Relaxed structures: amorphous B53Al40Ge7 oxide

A learned potential made each cell by melting and quenching, and DFT then relaxed it at 0 K.

A cell of the glass, with its volume free (Al15B21Ge3O60), relaxed in r2SCAN+rVV10:
99
Lattice="10.6207 0 0 0 10.6207 0 0 0 10.6207" pbc="T T T"
B 1.911 2.857 0.149
Ge 7.242 2.641 0.316
Al 10.415 5.981 0.272
O 10.07 9.436 0.477
O 8.704 6.446 0.677
O 5.766 10.033 0.937
O 6.659 4.2 0.981
B 0.437 10.176 0.992
B 3.042 10.156 1.044
O 4.329 4.724 1.145
O 1.742 9.799 1.116
O 1.413 2.824 1.386
O 0.076 0.78 1.53
O 7.771 1.777 1.693
B 5.584 4.603 1.706
O 0.42 5.303 1.678
B 8.177 6.743 2.036
B 0.884 1.84 2.218
O 7.635 7.955 2.183
B 5.197 10.113 2.196
O 3.764 10.298 2.227
Al 9.112 1.052 2.452
B 1.156 5.498 2.776
O 2.135 6.473 2.84
O 8.247 5.751 2.919
O 10.326 2.332 3.05
O 1.949 1.277 3.056
O 5.682 4.883 3.061
O 5.882 9.993 3.294
O 8.805 10.302 3.342
Al 7.486 9.22 3.422
O 3.456 3.13 3.467
B 3.004 1.93 3.749
B 1.925 7.519 3.705
O 2.794 8.54 3.839
O 0.987 4.745 3.932
Al 2.487 10.247 3.94
Al 7.277 4.977 4.119
Ge 10.485 3.517 4.349
Al 4.506 4.172 4.357
O 0.696 7.49 4.374
O 3.478 0.991 4.684
O 8.821 3.928 4.738
O 0.961 10.291 4.815
O 6.195 3.715 5.032
O 7.345 8.716 5.074
O 5.372 7.431 5.292
O 4.058 5.493 5.378
Ge 0.462 8.808 5.502
O 0.578 2.63 5.646
O 7.68 5.634 5.773
B 6.319 8.317 5.773
B 8.549 4.645 6.014
B 4.754 6.441 5.999
O 4.342 2.951 6.053
B 5.622 3.436 6.245
Al 4.034 1.195 6.475
O 9.698 8.566 6.456
O 3.524 10.141 6.733
O 1.744 8.475 6.814
B 0.955 2.727 6.941
O 9.14 4.13 7.085
O 6.104 8.823 7.085
B 2.896 9.114 7.241
O 5.659 1.183 7.302
O 4.957 6.454 7.412
O 1.388 1.555 7.53
O 6.081 3.769 7.508
O 1.096 3.863 7.676
Al 6.567 10.426 7.848
Al 9.337 9.322 7.952
O 8.232 10.593 8.022
O 1.556 6.11 8.166
O 3.538 1.87 8.295
B 0.87 5.002 8.377
Al 5.089 8.081 8.413
O 3.28 8.402 8.434
Al 5.896 5.395 8.529
B 2.221 1.762 8.62
Al 5.199 2.526 8.597
Al 1.479 7.788 8.585
Al 8.869 4.241 8.774
O 0.311 9.212 8.832
O 7.652 5.492 8.93
O 5.584 9.729 9.212
O 8.905 8.177 9.338
O 4.769 4.299 9.431
O 10.433 4.955 9.382
O 5.957 7.069 9.593
O 8.53 2.955 9.835
O 1.708 1.821 9.886
Al 7.712 6.994 9.897
B 10.263 8.571 9.99
O 5.922 1.893 10.052
O 0.539 7.431 10.222
O 2.632 3.944 10.315
B 5.052 10.108 10.411
B 3.923 4.348 10.522
O 3.673 10.281 10.469

A cell of the glass, with its volume free (Al16B20Ge3O60), relaxed in r2SCAN+rVV10:
99
Lattice="10.5372 0 0 0 10.5372 0 0 0 10.5372" pbc="T T T"
Al 2.706 3.027 0.033
Ge 7.036 0.294 0.062
O 9.017 10.357 0.133
O 2.779 1.332 0.157
O 7.488 7.106 0.238
B 6.549 8.086 0.303
O 3.503 9.579 0.372
O 0.481 5.372 0.646
O 7.898 1.712 0.807
B 7.258 5.845 0.788
O 4.003 3.928 0.913
O 5.93 5.486 0.983
B 9.101 0.926 1.14
O 10.396 1.531 1.06
O 8.282 5.055 1.18
O 5.571 8.084 1.253
O 6.002 0.209 1.558
O 1.362 3.357 1.569
B 1.056 4.814 1.721
B 0.15 2.66 1.765
Al 4.457 9.511 1.858
B 4.092 3.971 2.293
Al 5.291 6.63 2.405
O 8.683 0.427 2.502
O 9.826 3.239 2.641
Al 7.005 1.263 2.724
Ge 8.271 4.097 2.66
O 1.369 5.506 2.785
O 4.116 5.267 2.874
O 3.506 10.479 2.904
O 3.905 2.886 3.024
O 6.99 2.997 2.979
O 4.301 8.002 3.234
B 9.355 10.026 3.313
O 6.65 6.537 3.455
Al 3.299 1.409 3.67
O 8.603 8.966 3.727
O 0.083 10.213 3.657
Al 2.639 5.494 3.91
O 8.572 5.23 3.959
B 7.755 6.315 4.166
O 6.611 0.672 4.329
O 1.711 1.626 4.473
B 3.752 7.903 4.502
O 2.915 6.9 4.838
O 2.221 4.121 4.934
B 8.806 8.365 4.944
Al 0.711 0.271 5.131
O 4.352 1.066 5.134
O 8.207 7.185 5.187
B 5.715 0.622 5.291
O 4.486 4.158 5.473
O 4.085 8.712 5.609
Al 1.162 2.787 5.745
B 3.274 3.678 5.729
O 9.638 9.004 5.875
O 10.344 1.525 6.11
B 5.595 4.043 6.274
O 1.895 10.243 6.305
Al 3.738 10.414 6.292
O 6.26 5.208 6.401
O 5.759 10.504 6.529
O 2.839 2.776 6.686
O 8.546 4.824 6.736
O 5.84 2.842 6.868
O 0.46 6.508 6.878
O 0.62 3.76 7.09
B 7.452 5.47 7.075
B 9.373 9.173 7.229
O 8.339 2.148 7.262
B 1.73 6.534 7.287
B 9.638 1.73 7.357
Al 10.091 5.111 7.387
Al 3.975 8.11 7.35
O 2.621 5.525 7.462
O 2.289 7.768 7.704
O 8.154 9.398 7.688
O 5.652 8.01 7.831
O 3.642 9.78 7.945
Al 1.774 9.473 7.961
Al 6.49 9.679 7.967
Al 2.297 3.914 8.056
O 7.335 6.375 8.099
O 10.458 9.337 8.089
Ge 6.91 2.502 8.223
B 6.049 6.743 8.383
O 10.204 1.419 8.532
O 6.544 0.824 8.929
O 3.719 3.595 9.126
O 9.973 5.179 9.109
O 5.118 6.071 9.056
Al 10.348 0 9.484
O 6.558 3.609 9.483
O 1.356 3.826 9.619
O 1.544 10.133 9.655
B 0.361 4.779 9.946
O 6.624 9.177 9.945
Al 5.075 4.511 9.979
B 2.683 0.009 10.482

A cell of the glass, with its volume free (Al16B22Ge2O61), relaxed in r2SCAN+rVV10:
101
Lattice="10.871 0 0 0 10.871 0 0 0 10.871" pbc="T T T"
B 1.439 4.513 0.277
O 6.538 6.067 0.321
O 10.038 8.422 0.359
O 9.656 0.834 0.597
O 1.83 7.948 0.628
O 3.859 2.848 0.715
Ge 7.962 0.996 0.867
B 7.272 7.277 0.928
O 7.3 10.245 0.89
O 4.274 5.551 1.044
B 5.598 5.371 1.088
Al 0.32 7.879 1.513
O 6.361 8.176 1.519
O 8.939 4.527 1.613
O 1.727 4.37 1.666
B 9.168 5.87 1.801
O 8.259 6.849 1.834
B 6.596 9.481 1.77
Al 3.597 4.133 1.869
O 6.029 4.38 1.96
O 10.477 6.247 2.099
O 7.566 2.008 2.234
Ge 7.582 3.737 2.451
Al 0.808 5.231 2.914
O 0.242 8.948 2.879
O 6.137 10.05 2.955
O 1.763 6.57 3.333
O 3.635 4.11 3.632
O 8.352 10.641 3.651
B 7.013 10.667 3.772
O 7.874 3.967 4.115
O 0.036 4.155 4.146
B 0.659 9.053 4.117
O 1.598 2.288 4.242
B 0.377 2.764 4.272
O 4.271 1.411 4.533
B 2.169 7.144 4.504
O 10.076 2.086 4.551
Al 9.552 0.381 4.718
Al 3.199 2.743 4.707
O 1.631 8.397 4.817
O 6.459 0.419 4.927
O 5.743 5.606 4.943
O 0.028 10.051 4.961
Al 9.23 3.885 5.124
Al 4.077 5.202 5.063
B 5.175 0.907 5.335
O 2.986 6.507 5.342
O 7.633 7.029 5.348
B 6.294 6.683 5.533
B 8.824 6.813 5.916
O 3.578 3.787 6.115
O 9.338 5.504 6.067
O 8.784 0.456 6.284
O 5.483 7.459 6.308
O 9.607 7.849 6.343
B 0.565 10.156 6.319
O 1.035 0.481 6.604
Al 7.051 0.098 6.698
O 5.194 0.843 6.706
O 8.855 3.233 6.767
B 5.525 8.683 6.927
O 6.727 9.339 7.043
O 0.454 9.173 7.242
B 10.574 8.015 7.311
O 4.361 9.24 7.362
Al 8.988 1.681 7.555
Al 9.016 4.787 7.728
O 1.46 2.809 7.789
Al 3.277 4.076 7.86
O 1.691 5.031 8
O 7.375 1.212 8.111
B 0.806 3.956 8.144
Al 4.465 10.806 8.081
Al 1.146 1.141 8.217
O 4.167 5.556 8.186
O 10.808 7.152 8.318
O 7.759 5.664 8.45
O 2.843 0.423 8.636
O 10.424 4.198 8.55
O 10.242 1.246 8.651
B 4.158 6.675 8.894
O 3.908 3.023 9.136
Al 1.195 6.298 9.129
O 5.252 7.367 9.242
B 6.647 1.11 9.323
O 5.547 0.368 9.357
Al 6.822 6.66 9.467
O 2.821 7.136 9.467
O 9.07 9.649 9.487
B 2.329 10.444 9.614
O 1.035 10.795 9.844
Al 10.147 0.054 10.003
O 3.068 9.427 10.089
O 1.976 3.572 10.32
O 7.228 1.795 10.359
B 3.337 3.082 10.358
B 9.016 8.632 10.386
O 7.867 7.777 10.454
B 2.596 8.18 10.459
O 0.786 5.576 10.666

A cell of the glass, with its volume free (Al16B20Ge3O60), relaxed in r2SCAN+rVV10:
99
Lattice="10.7221 0 0 0 10.7221 0 0 0 10.7221" pbc="T T T"
B 7.312 4.144 0.03
O 3.596 9.271 0.007
B 0.575 5.288 0.159
O 5.693 7.755 0.378
O 0.032 8.743 0.416
O 8.122 7.791 0.463
O 1.228 4.092 0.589
O 0.322 1.18 0.848
O 10.508 6.029 0.86
O 4.909 0.256 0.961
O 6.756 4.931 0.98
Al 9.705 7.559 1.124
B 6.966 7.848 1.194
O 4.536 2.553 1.317
Al 4.855 9.168 1.382
B 1.036 1.315 1.939
B 4.664 1.288 1.869
B 1.578 3.794 1.927
O 6.568 9.023 2.056
B 7.066 5.454 2.201
O 6.957 6.819 2.345
O 1.407 2.562 2.457
O 1.516 0.25 2.673
O 2.114 4.762 2.707
O 9.711 7.796 2.806
O 3.944 8.962 2.976
O 4.492 1.052 3.173
O 7.438 4.705 3.236
Al 6.597 8.174 3.627
B 3.917 7.817 3.933
B 1.353 0.192 4.02
B 1.971 4.691 4.084
B 9.565 7.82 4.094
Al 4.192 10.378 4.139
O 5.129 7.306 4.207
O 0.021 0.406 4.44
O 0.622 4.668 4.497
O 2.733 7.58 4.536
O 6.088 9.758 4.499
O 8.186 8.02 4.602
O 7.205 2.196 4.668
Al 7.609 3.85 4.654
O 2.436 10.632 4.815
O 2.95 4.731 4.976
O 10.5 7.72 5.051
B 10.553 3.943 5.282
O 9.224 4.329 5.427
Al 1.403 7.675 5.623
B 5.769 9.509 5.814
Ge 10.09 1.109 5.89
B 7.218 1.549 5.86
O 0.269 2.765 5.925
O 4.412 9.81 5.968
O 6.941 4.546 6.167
O 8.483 1.33 6.441
Ge 8.241 8.355 6.399
O 6.127 1.183 6.587
Al 2.838 5.203 6.643
O 6.587 8.896 6.703
O 9.37 9.632 6.706
O 1.554 9.061 6.757
Al 2.888 10.262 6.763
O 1.436 6.38 6.865
O 3.121 1.34 6.954
Al 8.475 5.153 6.951
O 0.54 0.694 7.146
O 4.918 3.599 7.085
B 5.915 4.479 7.113
O 8.582 6.845 7.127
Al 1.596 2.226 7.348
O 4.032 6.218 7.339
Al 4.759 1.905 7.376
O 2.164 3.897 7.601
Al 0.116 9.664 7.633
O 9.097 4.128 8.135
O 6.12 5.423 8.099
B 5.119 6.393 8.1
Al 1.175 6.902 8.535
O 3.328 9.937 8.58
O 5.348 7.538 8.764
O 10.641 8.153 8.755
O 4.685 1.577 9.194
O 1.379 2.219 9.164
B 9.022 3.416 9.286
O 2.452 7.738 9.301
O 0.07 10.324 9.329
O 9.38 2.126 9.371
Al 2.009 3.877 9.423
O 0.964 5.415 9.522
B 3.064 8.879 9.51
O 6.003 9.62 9.623
B 5.783 8.297 9.778
Al 0.048 1.301 9.908
O 3.643 4.136 9.933
B 10.711 9.041 9.881
Al 4.604 10.634 9.857
O 6.489 3.324 10.002
Ge 4.828 2.992 10.366
O 8.625 4.116 10.446

A cell of the glass, with its volume free (Al15B21Ge3O60), relaxed in r2SCAN+rVV10:
99
Lattice="10.967 0 0 0 10.967 0 0 0 10.967" pbc="T T T"
O 2.887 8.451 0
B 2.027 9.489 0.14
Al 9.023 3.998 0.208
O 7.442 4.207 0.777
O 9.939 10.427 0.782
O 4.798 10.398 0.885
O 6.661 1.624 0.956
O 4.387 6.303 1.1
O 2.014 10.324 1.166
Al 9.688 1.03 1.367
O 10.312 4.406 1.351
Al 10.635 6.237 1.542
Ge 6.436 3.203 1.744
O 4.726 3.43 1.766
O 0.357 1.722 1.888
O 1.288 6.182 2.209
Al 1.523 0.487 2.345
Al 0.317 3.408 2.431
O 2.033 3.92 2.42
B 4.635 5.892 2.368
O 3.165 1.284 2.531
B 2.255 5.348 2.546
Ge 4.242 10.764 2.486
O 9.498 6.797 2.705
O 8.823 1.497 2.752
O 5.873 5.867 2.947
Al 3.534 3.035 2.962
O 3.496 5.601 3.1
O 5.816 0.158 3.234
O 6.922 3.727 3.395
B 6.891 5.12 3.484
O 3.455 9.626 3.517
B 8.82 6.758 3.854
O 1.313 10.699 3.884
O 10.879 3.614 4.1
O 8.925 9.883 4.111
Al 8.679 0.601 4.176
O 7.9 5.755 4.151
B 2.416 10.071 4.398
B 5.866 0.508 4.531
O 3.726 3.157 4.652
O 9.059 7.634 4.91
O 7.111 0.845 5.043
B 9.346 8.972 5.002
B 10.791 4.304 5.22
O 4.766 0.669 5.301
O 0.096 5.607 5.453
O 9.303 1.551 5.676
O 2.628 9.898 5.712
Al 4.405 2.314 5.934
O 9.996 9.441 6.142
B 10.401 2.122 6.228
O 10.399 3.557 6.377
Al 7.595 1.808 6.492
O 6.032 2.852 6.515
B 10.902 6.387 6.58
O 0.452 7.605 6.598
B 0.089 8.915 6.827
Al 3.743 10.669 6.76
O 0.45 1.53 6.903
B 6.68 3.875 7.217
O 3.609 1.506 7.252
O 8.039 3.484 7.283
O 5.315 10.039 7.253
B 5.929 8.946 7.623
O 6.161 4.949 7.734
O 10.261 5.857 7.731
O 5.626 7.682 7.688
O 0.701 9.666 7.749
O 7.512 0.833 7.9
Al 9.557 4.171 7.978
B 0.575 1.941 8.21
O 7.353 9.359 8.16
O 2.881 10.404 8.432
Al 6.303 6.402 8.631
B 1.795 9.415 8.612
O 10.345 2.676 8.714
O 8.012 7.089 8.674
O 2.308 8.081 8.677
B 8.272 8.439 8.687
B 7.152 10.795 8.652
Al 3.115 1.141 8.892
O 1.552 1.874 9.078
O 9.467 8.708 9.24
O 9.954 0.488 9.277
Al 9.64 6.538 9.425
O 9.13 4.786 9.601
B 9.828 1.731 9.674
O 3.785 6.61 9.802
B 2.966 7.698 9.797
O 6.663 10.737 9.896
O 4.359 1.527 10.016
O 1.138 9.719 10.028
Al 10.342 9.983 10.15
O 6.031 6.282 10.322
B 4.774 6.391 10.776
Ge 5.568 0.707 10.921
O 9.388 2.212 10.886
O 10.439 6.815 10.898

A cell of the glass, with its volume free (Al16B20Ge3O60), relaxed in r2SCAN+rVV10:
99
Lattice="10.7728 0 0 0 10.7728 0 0 0 10.7728" pbc="T T T"
O 6.849 5.904 0.039
B 4.015 3.588 0.343
O 2.675 3.552 0.669
O 5.856 9.819 0.768
B 10.663 4.563 0.88
Al 2.172 0.571 0.998
O 4.88 2.853 1.129
O 0.244 3.194 1.057
B 2.509 8.771 1.062
O 4.049 0.546 1.195
B 6.578 6.56 1.248
Ge 9.221 6.726 1.178
O 9.412 4.983 1.301
O 1.606 9.758 1.313
B 4.679 10.006 1.282
B 5.03 1.599 1.58
O 2.317 7.352 1.702
B 1.094 6.647 1.848
O 5.346 6.626 1.77
O 3.888 8.994 1.804
O 1.049 5.266 1.882
O 7.683 7.148 1.881
O 10.72 7.388 1.865
O 6.017 1.214 2.363
O 1.738 1.543 2.39
Al 1.485 3.432 2.397
Al 4.02 7.343 2.585
O 8.747 2.35 2.716
Al 7.393 1.472 3.363
B 9.388 3.225 3.478
B 1.839 0.836 3.588
O 2.73 3.619 3.626
O 0.042 3.16 3.708
O 2.834 10.685 3.667
O 8.077 0.097 4.117
O 3.595 6.468 4.075
O 8.726 4.123 4.307
O 4.421 8.553 4.367
O 1.004 1.082 4.61
O 6.846 2.646 4.71
B 0.41 2.335 4.904
B 2.876 3.352 4.91
Ge 3.984 10.19 4.879
O 5.254 0.528 5
B 3.934 7.37 4.999
B 7.678 3.746 5.104
B 8.385 10.278 5.262
O 8.187 8.948 5.501
O 1.545 3.143 5.642
O 3.977 3.075 5.614
Al 5.411 2.119 5.684
O 10.14 2.281 5.865
O 7.458 4.272 6.309
O 8.903 0.233 6.364
O 3.796 7.287 6.368
O 3.138 10 6.382
B 9.289 1.515 6.592
B 7.574 8.385 6.597
O 6.236 8.288 6.658
O 2.149 5.338 6.926
B 1.939 9.991 6.992
Ge 1.079 4.038 7.126
O 1.472 8.673 7.286
O 5.878 1.718 7.362
O 1.264 0.249 7.492
Al 2.299 6.949 7.462
O 10.266 4.552 7.591
O 8.703 2.192 7.665
Al 5.093 7.506 7.712
O 8.364 8.012 7.692
Al 8.396 4.035 7.763
O 3.666 1.311 8.177
B 0.447 8.381 8.266
B 4.957 1.295 8.351
O 0.598 7.011 8.413
O 1.488 3.016 8.529
O 6.037 6.248 8.51
Al 2.028 1.324 8.577
Al 7.236 1.674 8.65
O 8.493 5.499 8.702
O 3.48 7.206 8.751
O 10.453 9.273 8.843
Al 8.725 9.31 8.903
O 4.905 8.94 9.037
O 7.836 0.047 9.089
O 7.101 3.427 9.058
Al 10.184 5.826 9.085
Al 7.613 6.913 9.286
O 5.644 0.915 9.485
B 3.745 8.329 9.512
Al 6.066 4.796 9.595
O 7.407 8.569 9.883
Al 6.288 9.954 9.86
O 4.484 4.271 10.063
O 0.327 4.824 10.247
O 9.392 7.076 10.231
O 1.675 1.367 10.299
Al 1.291 3.22 10.348
O 2.887 8.758 10.434
